Relaxed structures from a DFT study of an adatom of Au on free-standing monolayer 1T-HfSe2

They can include metastable forms and reference structures, such as a clean host or a free molecule. Learned potentials proposed many of the starting structures, and made any amorphous part.

A slab (AuHf36Se72, charge -2, net moment 1 μB), relaxed in r2SCAN+rVV10:
109
Lattice="22.5286 0 0 -11.2643 19.5103 0 0 0 19" pbc="T T F"
Se 9.388 1.061 7.719
Se 3.721 4.319 7.747
Se 7.5 4.321 7.684
Se 11.276 4.321 7.688
Se 5.612 7.588 7.691
Se 9.388 7.589 7.663
Se 13.162 7.586 7.694
Se -3.745 10.833 7.749
Se 15.039 10.85 7.719
Se 3.734 10.852 7.718
Se 7.5 10.859 7.69
Se 11.274 10.858 7.689
Se -1.877 14.089 7.746
Se -3.764 17.337 7.747
Se 0.011 17.337 7.749
Se 5.596 1.057 7.759
Se 13.179 1.057 7.766
Se 15.052 4.318 7.752
Se -1.879 7.556 7.831
Se 1.835 7.568 7.765
Se 16.937 7.566 7.769
Se -0.011 10.834 7.751
Se -5.633 14.101 7.754
Se 1.878 14.103 7.757
Se 5.627 14.135 7.768
Se 9.386 14.129 7.76
Se 13.145 14.133 7.765
Se -7.536 17.358 7.817
Se 3.781 17.359 7.825
Se 1.807 1.053 7.927
Se 16.964 1.053 7.933
Se -0.062 4.297 7.922
Se 18.832 4.296 7.927
Se 7.513 17.421 7.926
Se 11.257 17.421 7.924
Se 20.65 1.079 8.031
Hf 9.388 3.254 9.242
Hf 7.507 6.502 9.219
Hf 11.268 6.502 9.222
Hf 5.631 9.754 9.244
Hf 9.387 9.761 9.222
Hf 13.143 9.753 9.245
Hf 7.508 0.011 9.297
Hf 11.265 0.011 9.301
Hf 5.628 3.258 9.281
Hf 13.147 3.257 9.288
Hf 3.755 6.5 9.285
Hf 15.019 6.498 9.291
Hf -1.878 9.753 9.331
Hf 1.882 9.752 9.301
Hf 16.89 9.751 9.303
Hf -3.757 13.006 9.303
Hf 0 13.006 9.305
Hf 3.762 13.007 9.304
Hf 7.511 13.009 9.291
Hf 11.261 13.009 9.289
Hf 15.01 13.006 9.301
Hf -5.634 16.26 9.327
Hf -1.878 16.263 9.301
Hf 1.877 16.26 9.332
Hf 3.762 0.006 9.399
Hf 15.011 0.005 9.407
Hf 1.888 3.26 9.389
Hf 16.885 3.258 9.397
Hf 0.007 6.511 9.407
Hf 18.766 6.509 9.41
Hf 9.386 16.248 9.388
Hf -9.387 16.256 9.402
Hf 5.631 16.257 9.408
Hf -1.878 3.281 9.595
Hf -11.245 19.507 9.604
Hf 7.489 19.507 9.608
Se 7.532 2.183 10.832
Se 11.238 2.183 10.837
Se 5.661 5.438 10.822
Se 9.385 5.433 10.782
Se 13.11 5.439 10.827
Se 3.777 8.687 10.836
Se 7.518 8.667 10.787
Se 11.254 8.667 10.787
Se 14.995 8.689 10.84
Se 5.631 11.898 10.835
Se 9.387 11.892 10.827
Se 13.141 11.899 10.834
Se 3.842 2.185 10.914
Se 14.93 2.185 10.922
Se 1.934 5.488 10.914
Se 16.839 5.49 10.92
Se -3.767 8.717 10.909
Se 0.011 8.716 10.909
Se -5.635 11.925 10.856
Se -1.879 11.941 10.868
Se 1.878 11.924 10.857
Se -7.478 15.146 10.903
Se 3.722 15.145 10.909
Se 7.481 15.098 10.919
Se 11.293 15.099 10.917
Se -3.744 15.171 10.871
Se -0.014 15.17 10.872
Se -5.59 18.42 10.896
Se -1.88 18.431 10.853
Se 1.831 18.42 10.903
Se -1.877 5.497 11.047
Se -9.315 18.389 11.041
Se 5.56 18.389 11.048
Se 0.331 2.356 11.243
Se 18.443 2.357 11.249
Se 9.387 18.062 11.235
Au 20.652 1.098 11.337

A slab (AuHf36Se72, charge +1), relaxed in HSE06:
109
Lattice="22.623 0 0 -11.3115 19.5921 0 0 0 19" pbc="T T F"
Se 7.536 4.344 7.525
Se 11.32 4.343 7.523
Se 3.772 4.355 7.549
Se 15.084 4.352 7.548
Se 5.645 7.62 7.525
Se 9.427 7.619 7.505
Se 13.21 7.617 7.518
Se 7.536 10.898 7.524
Se 11.316 10.897 7.518
Se 15.098 10.894 7.54
Se 9.425 14.152 7.548
Se 5.634 1.071 7.585
Se 9.429 1.072 7.551
Se 13.223 1.069 7.588
Se -1.883 7.597 7.627
Se 1.86 7.608 7.584
Se 16.997 7.607 7.578
Se -3.756 10.884 7.57
Se -0.009 10.885 7.575
Se 3.757 10.895 7.55
Se -5.649 14.163 7.57
Se -1.882 14.152 7.572
Se 1.883 14.163 7.579
Se 5.652 14.182 7.588
Se 13.201 14.182 7.578
Se -7.559 17.428 7.628
Se -3.775 17.408 7.576
Se 0.01 17.407 7.58
Se 3.792 17.427 7.637
Se 1.82 1.048 7.709
Se 17.035 1.046 7.714
Se -0.068 4.317 7.709
Se 18.922 4.316 7.708
Se 7.539 17.494 7.715
Se 11.314 17.494 7.709
Se 20.738 1.088 7.899
Hf 1.966 3.311 9.102
Hf 5.693 3.264 9.122
Hf 9.428 3.269 9.082
Hf 13.164 3.263 9.121
Hf 16.891 3.311 9.103
Hf 7.549 6.535 9.072
Hf 11.307 6.535 9.069
Hf 3.787 6.563 9.121
Hf 15.068 6.562 9.115
Hf -5.652 9.809 9.11
Hf -1.884 9.803 9.146
Hf 1.884 9.809 9.119
Hf 5.659 9.795 9.082
Hf 9.428 9.79 9.069
Hf 13.196 9.795 9.072
Hf 7.522 13.033 9.122
Hf 11.333 13.033 9.116
Hf -7.528 13.058 9.11
Hf -3.765 13.065 9.128
Hf -0.003 13.065 9.134
Hf 3.76 13.059 9.122
Hf 9.428 16.236 9.104
Hf -5.649 16.325 9.147
Hf -1.884 16.323 9.134
Hf -3.76 19.585 9.119
Hf -0.007 19.585 9.122
Hf 3.8 0.002 9.197
Hf 15.056 0.002 9.204
Hf -3.784 6.555 9.194
Hf 0.016 6.555 9.197
Hf -9.412 16.303 9.194
Hf 1.881 16.325 9.155
Hf 5.644 16.303 9.204
Hf -1.883 3.313 9.387
Hf -11.269 19.569 9.388
Hf 7.503 19.569 9.392
Se 9.429 5.45 10.63
Se 13.177 5.458 10.648
Se 7.549 8.706 10.631
Se 11.31 8.706 10.626
Se 9.43 11.948 10.649
Se 3.814 2.212 10.702
Se 7.562 2.186 10.667
Se 11.294 2.187 10.668
Se 15.041 2.214 10.705
Se 1.937 5.462 10.702
Se 5.68 5.456 10.652
Se 16.917 5.465 10.699
Se -3.784 8.738 10.712
Se 0.013 8.737 10.716
Se 3.788 8.721 10.667
Se 15.067 8.723 10.658
Se -5.658 11.971 10.678
Se -1.886 11.981 10.696
Se 1.888 11.971 10.687
Se 5.655 11.953 10.668
Se 13.202 11.952 10.658
Se -7.521 15.211 10.713
Se -3.764 15.234 10.696
Se -0.007 15.234 10.701
Se 3.753 15.212 10.723
Se 7.553 15.185 10.706
Se 11.306 15.184 10.7
Se -5.623 18.5 10.717
Se -1.885 18.507 10.687
Se 1.854 18.502 10.723
Se -1.885 5.519 10.823
Se -9.36 18.465 10.824
Se 5.593 18.467 10.832
Se 0.222 2.305 10.929
Se 18.632 2.308 10.932
Se 9.429 18.249 10.932
Au 20.738 1.089 11.495

A slab (AuHf36Se72, net moment 1 μB), relaxed in HSE06:
109
Lattice="22.623 0 0 -11.3115 19.5921 0 0 0 19" pbc="T T F"
Se 1.986 1.154 7.532
Se 5.689 1.096 7.578
Se 9.446 1.094 7.587
Se 3.824 4.376 7.555
Se 7.58 4.367 7.574
Se 11.353 4.36 7.626
Se -1.913 7.594 7.635
Se 1.873 7.61 7.582
Se 5.676 7.624 7.556
Se 9.459 7.638 7.609
Se 13.223 7.628 7.65
Se -3.791 10.875 7.63
Se -0.025 10.877 7.591
Se 3.767 10.887 7.58
Se 7.558 10.89 7.614
Se -5.68 14.144 7.628
Se -1.905 14.142 7.602
Se 1.873 14.154 7.6
Se -3.773 17.408 7.6
Se 0.004 17.413 7.61
Se 13.219 1.092 7.661
Se -0.041 4.306 7.693
Se 15.122 4.334 7.704
Se 16.971 7.606 7.675
Se 11.322 10.922 7.668
Se 15.076 10.898 7.66
Se 5.659 14.175 7.656
Se 9.414 14.195 7.745
Se 13.167 14.184 7.702
Se -7.564 17.407 7.655
Se 3.79 17.421 7.683
Se 18.854 4.309 7.754
Se 17.055 1.027 7.862
Se 20.68 1.011 7.937
Se 11.219 17.441 7.853
Se 7.575 17.476 7.903
Hf 7.599 0 9.141
Hf 0.267 0.118 9.06
Hf 5.725 3.286 9.144
Hf 2.022 3.378 9.123
Hf 7.563 6.543 9.143
Hf 3.807 6.587 9.129
Hf 1.873 9.799 9.126
Hf 5.66 9.8 9.137
Hf 3.902 0.01 9.176
Hf 9.451 3.276 9.154
Hf 13.191 3.267 9.226
Hf 0.002 6.544 9.168
Hf 11.321 6.538 9.188
Hf 15.085 6.535 9.241
Hf -5.658 9.8 9.212
Hf -1.891 9.794 9.175
Hf 9.432 9.792 9.191
Hf 13.2 9.798 9.216
Hf 3.747 13.044 9.155
Hf 7.514 13.021 9.217
Hf -7.544 13.065 9.222
Hf -3.774 13.057 9.18
Hf -0.011 13.056 9.151
Hf -5.646 16.319 9.17
Hf -1.889 16.318 9.156
Hf 1.861 16.319 9.186
Hf 0.018 19.588 9.174
Hf 16.935 3.256 9.324
Hf 20.713 3.288 9.332
Hf 18.846 6.536 9.254
Hf 11.314 13.047 9.28
Hf -9.413 16.33 9.282
Hf 5.598 16.292 9.276
Hf 3.763 19.588 9.266
Hf 9.365 16.231 9.427
Hf 7.521 19.526 9.628
Se 3.835 2.217 10.694
Se 7.564 2.181 10.706
Se 11.292 2.171 10.744
Se 9.421 5.445 10.725
Se 1.934 5.471 10.717
Se 5.672 5.459 10.689
Se 0.015 8.716 10.717
Se 3.764 8.712 10.694
Se 7.526 8.702 10.713
Se 5.608 11.927 10.739
Se -1.885 11.972 10.732
Se 1.867 11.953 10.707
Se -3.765 15.242 10.729
Se -0.024 15.219 10.725
Se -5.619 18.515 10.741
Se -1.896 18.496 10.721
Se 15.033 2.176 10.838
Se 13.181 5.449 10.773
Se -1.856 5.502 10.812
Se 16.96 5.474 10.834
Se -3.761 8.733 10.772
Se 11.305 8.705 10.756
Se 15.082 8.721 10.781
Se 9.404 11.941 10.785
Se -5.649 11.984 10.764
Se 13.211 11.968 10.805
Se 3.703 15.185 10.771
Se -7.506 15.256 10.788
Se 1.816 18.476 10.774
Se -9.361 18.584 10.756
Se 0.161 2.376 10.869
Se 7.425 15.104 10.861
Se 11.355 15.223 10.872
Se 5.46 18.428 10.925
Se 18.834 2.257 10.968
Se 8.84 18.014 11.441
Au 21.559 0.337 11.468

A slab (AuHf36Se72, charge +1), relaxed in rev-vdW-DF2:
109
Lattice="22.4991 0 0 -11.2495 19.4848 0 0 0 19" pbc="T T F"
Se 1.973 1.144 7.499
Se 5.656 1.093 7.524
Se 9.398 1.093 7.542
Se 7.549 4.349 7.528
Se 3.805 4.355 7.495
Se 1.86 7.57 7.534
Se 5.649 7.581 7.52
Se -0.031 10.815 7.535
Se 3.753 10.834 7.535
Se -1.898 14.066 7.542
Se -3.751 17.314 7.542
Se 13.155 1.092 7.626
Se 11.299 4.342 7.591
Se -1.915 7.546 7.599
Se 9.414 7.603 7.578
Se 13.15 7.59 7.627
Se 16.874 7.563 7.644
Se -3.772 10.812 7.58
Se 7.519 10.829 7.584
Se 14.987 10.838 7.626
Se 11.262 10.873 7.649
Se -5.656 14.063 7.583
Se 1.864 14.081 7.555
Se 5.634 14.107 7.632
Se -7.527 17.309 7.612
Se 0.017 17.323 7.559
Se -0.057 4.277 7.655
Se 15.043 4.316 7.677
Se 18.759 4.278 7.742
Se 9.355 14.11 7.742
Se 13.083 14.112 7.68
Se 3.783 17.328 7.655
Se 11.145 17.342 7.835
Se 16.98 1.016 7.865
Se 20.549 1.005 7.921
Se 7.543 17.407 7.912
Hf 0.276 0.116 9.043
Hf 3.898 0.007 9.147
Hf 7.581 0 9.099
Hf 5.699 3.261 9.108
Hf 9.404 3.26 9.126
Hf 2.014 3.378 9.068
Hf -0.011 6.502 9.135
Hf 7.528 6.502 9.119
Hf 3.798 6.568 9.096
Hf -1.885 9.745 9.144
Hf 1.85 9.74 9.083
Hf 5.631 9.759 9.114
Hf -3.747 12.985 9.143
Hf -0.007 12.989 9.109
Hf 3.716 12.969 9.126
Hf -5.616 16.231 9.131
Hf -1.882 16.226 9.114
Hf 0.039 19.478 9.144
Hf 13.116 3.249 9.219
Hf 11.268 6.504 9.178
Hf 15.007 6.499 9.234
Hf 18.746 6.493 9.243
Hf -5.623 9.739 9.191
Hf 9.38 9.73 9.188
Hf 13.132 9.74 9.208
Hf 7.473 12.948 9.215
Hf -7.488 12.99 9.197
Hf 1.845 16.238 9.162
Hf 15.011 0.006 9.256
Hf 16.838 3.243 9.31
Hf 11.266 12.962 9.291
Hf -9.357 16.233 9.283
Hf 5.552 16.194 9.275
Hf 20.602 3.241 9.354
Hf 9.312 16.131 9.418
Hf 7.503 19.401 9.693
Se 3.814 2.209 10.669
Se 7.522 2.165 10.688
Se 11.227 2.155 10.739
Se 1.919 5.434 10.687
Se 5.638 5.429 10.671
Se 9.364 5.41 10.715
Se 0.017 8.673 10.702
Se 3.733 8.658 10.682
Se 7.48 8.652 10.712
Se -1.875 11.908 10.708
Se 1.847 11.89 10.689
Se 5.557 11.851 10.734
Se -0.028 15.131 10.706
Se -3.737 15.158 10.708
Se -5.583 18.408 10.717
Se -1.892 18.392 10.701
Se 14.949 2.165 10.847
Se 13.106 5.421 10.781
Se -1.839 5.489 10.817
Se 16.863 5.451 10.839
Se -3.738 8.693 10.767
Se 11.245 8.654 10.766
Se 15.005 8.68 10.787
Se -5.612 11.925 10.753
Se 9.351 11.874 10.797
Se 13.15 11.903 10.812
Se 3.674 15.097 10.774
Se -7.448 15.172 10.784
Se 1.791 18.369 10.768
Se -9.304 18.492 10.754
Se 0.18 2.376 10.892
Se 7.372 15.001 10.88
Se 11.301 15.149 10.889
Se 18.715 2.268 11.001
Se 5.405 18.325 10.953
Au 21.345 0.34 11.381
Se 8.747 17.846 11.505

A slab (AuHf36Se72, net moment 1 μB), relaxed in rev-vdW-DF2:
109
Lattice="22.4991 0 0 -11.2495 19.4848 0 0 0 19" pbc="T T F"
Se 9.375 1.06 7.629
Se 3.741 4.325 7.635
Se 7.492 4.317 7.595
Se 11.259 4.317 7.595
Se 15.011 4.324 7.635
Se 5.61 7.578 7.595
Se 9.376 7.578 7.568
Se 13.142 7.577 7.595
Se 3.731 10.837 7.629
Se 7.493 10.839 7.595
Se 11.258 10.839 7.595
Se 15.02 10.837 7.629
Se 9.375 14.085 7.634
Se 5.595 1.059 7.667
Se 13.156 1.059 7.667
Se -1.874 7.553 7.728
Se 1.839 7.564 7.668
Se 16.912 7.563 7.668
Se -3.739 10.822 7.662
Se -0.009 10.822 7.662
Se -5.621 14.083 7.662
Se -1.874 14.073 7.656
Se 1.873 14.083 7.661
Se 5.62 14.112 7.667
Se 13.131 14.112 7.667
Se -7.52 17.333 7.727
Se -3.756 17.314 7.662
Se 0.008 17.313 7.662
Se 3.773 17.333 7.726
Se 1.808 1.036 7.811
Se 16.943 1.036 7.81
Se -0.074 4.296 7.811
Se 18.825 4.296 7.811
Se 7.494 17.403 7.81
Se 11.258 17.403 7.81
Se 20.625 1.084 7.987
Hf 7.507 0.003 9.223
Hf 11.246 0.003 9.223
Hf 5.648 3.25 9.214
Hf 13.103 3.25 9.214
Hf 1.931 3.28 9.225
Hf 9.376 3.253 9.167
Hf 16.821 3.279 9.226
Hf 3.763 6.514 9.214
Hf 7.504 6.497 9.151
Hf 11.248 6.497 9.15
Hf 14.988 6.514 9.214
Hf -5.628 9.747 9.223
Hf 1.88 9.747 9.223
Hf 5.629 9.74 9.167
Hf 9.376 9.74 9.151
Hf 13.122 9.74 9.167
Hf -7.497 12.985 9.222
Hf -3.747 12.991 9.233
Hf 0 12.991 9.233
Hf 3.75 12.985 9.222
Hf 7.49 12.969 9.214
Hf 11.262 12.969 9.214
Hf -1.874 16.237 9.233
Hf 9.376 16.172 9.224
Hf 3.778 0.004 9.318
Hf 14.975 0.004 9.317
Hf 0.017 6.517 9.319
Hf 18.734 6.516 9.319
Hf -1.874 9.746 9.251
Hf -5.621 16.237 9.251
Hf 1.873 16.237 9.25
Hf 5.615 16.214 9.317
Hf 13.136 16.213 9.318
Hf -1.874 3.298 9.512
Hf -11.205 19.46 9.512
Hf 7.459 19.46 9.512
Se 9.376 5.422 10.73
Se 7.508 8.656 10.73
Se 11.243 8.656 10.73
Se 3.809 2.198 10.83
Se 7.524 2.179 10.778
Se 11.228 2.179 10.778
Se 14.943 2.198 10.829
Se 1.933 5.447 10.83
Se 5.653 5.429 10.766
Se 13.098 5.429 10.765
Se 16.818 5.447 10.83
Se -3.762 8.699 10.843
Se 0.014 8.699 10.843
Se 3.774 8.674 10.778
Se 14.977 8.674 10.778
Se -5.627 11.907 10.804
Se -1.874 11.919 10.815
Se 1.879 11.907 10.805
Se 5.626 11.882 10.777
Se 9.376 11.876 10.765
Se 13.125 11.881 10.777
Se -7.472 15.126 10.842
Se 3.724 15.126 10.841
Se 7.5 15.089 10.828
Se 11.251 15.089 10.829
Se -3.74 15.15 10.815
Se -0.008 15.151 10.814
Se -5.585 18.395 10.842
Se -1.874 18.406 10.805
Se 1.837 18.395 10.842
Se -1.874 5.495 10.972
Se -9.303 18.362 10.972
Se 5.554 18.362 10.971
Se 0.287 2.331 11.103
Se 18.466 2.33 11.103
Se 9.375 18.074 11.102
Au 20.627 1.083 11.432

A slab (AuHf36Se72, charge -1), relaxed in rev-vdW-DF2:
109
Lattice="22.4991 0 0 -11.2495 19.4848 0 0 0 19" pbc="T T F"
Se 7.486 4.312 7.633
Se 11.262 4.313 7.632
Se 5.601 7.577 7.633
Se 9.375 7.579 7.596
Se 13.148 7.578 7.633
Se 7.49 10.847 7.633
Se 11.261 10.848 7.634
Se 5.584 1.054 7.719
Se 9.374 1.057 7.67
Se 13.164 1.055 7.716
Se 3.718 4.313 7.699
Se 15.031 4.314 7.698
Se 1.829 7.558 7.719
Se 16.921 7.559 7.72
Se -3.741 10.818 7.709
Se -0.009 10.818 7.708
Se 3.726 10.839 7.67
Se 15.024 10.84 7.673
Se -5.627 14.085 7.709
Se -1.876 14.073 7.697
Se 1.876 14.084 7.706
Se 5.62 14.123 7.717
Se 9.375 14.11 7.701
Se 13.13 14.123 7.721
Se -3.761 17.317 7.708
Se 0.01 17.317 7.705
Se -1.875 7.544 7.79
Se -7.53 17.339 7.79
Se 3.781 17.339 7.785
Se 1.8 1.039 7.892
Se 16.949 1.04 7.889
Se -0.076 4.289 7.891
Se 18.825 4.29 7.891
Se 7.5 17.409 7.89
Se 11.251 17.408 7.893
Se 20.624 1.084 8.039
Hf 9.375 3.254 9.2
Hf 7.498 6.495 9.175
Hf 11.253 6.495 9.175
Hf 5.629 9.741 9.2
Hf 9.375 9.747 9.176
Hf 13.121 9.74 9.202
Hf 7.5 0.014 9.273
Hf 11.25 0.014 9.271
Hf 1.895 3.262 9.337
Hf 5.627 3.253 9.257
Hf 13.123 3.253 9.255
Hf 16.854 3.26 9.337
Hf 3.755 6.496 9.257
Hf 14.996 6.495 9.257
Hf -1.875 9.743 9.299
Hf 1.886 9.738 9.273
Hf 16.864 9.737 9.275
Hf -3.752 12.99 9.272
Hf 0.003 12.99 9.271
Hf 3.76 12.986 9.271
Hf 7.502 12.987 9.257
Hf 11.248 12.987 9.259
Hf 14.989 12.986 9.275
Hf -5.627 16.24 9.299
Hf -1.876 16.243 9.27
Hf 1.875 16.24 9.294
Hf 9.374 16.212 9.338
Hf 3.764 0.007 9.389
Hf 14.985 0.007 9.384
Hf 0.012 6.507 9.389
Hf 18.738 6.506 9.39
Hf 5.622 16.225 9.385
Hf 13.126 16.224 9.389
Hf -1.876 3.283 9.604
Hf -11.22 19.47 9.605
Hf 7.47 19.469 9.603
Se 7.528 2.185 10.819
Se 11.223 2.185 10.817
Se 5.658 5.433 10.81
Se 9.375 5.427 10.758
Se 13.091 5.432 10.809
Se 3.78 8.676 10.819
Se 7.511 8.655 10.758
Se 11.238 8.654 10.759
Se 14.97 8.675 10.82
Se -5.626 11.908 10.848
Se 1.877 11.908 10.846
Se 5.627 11.876 10.818
Se 9.374 11.87 10.81
Se 13.122 11.876 10.821
Se -1.874 18.406 10.845
Se 3.831 2.191 10.901
Se 14.917 2.19 10.898
Se 1.937 5.472 10.901
Se 16.812 5.471 10.901
Se -3.762 8.708 10.896
Se 0.013 8.708 10.895
Se -1.874 11.923 10.855
Se -7.465 15.122 10.896
Se -3.737 15.15 10.855
Se 3.715 15.123 10.892
Se 7.479 15.074 10.9
Se 11.269 15.074 10.902
Se -0.011 15.15 10.852
Se -5.578 18.391 10.895
Se 1.829 18.391 10.891
Se -1.875 5.499 11.055
Se -9.3 18.361 11.056
Se 5.548 18.36 11.052
Se 0.331 2.356 11.225
Se 18.417 2.356 11.225
Se 9.373 18.024 11.225
Au 20.623 1.086 11.404
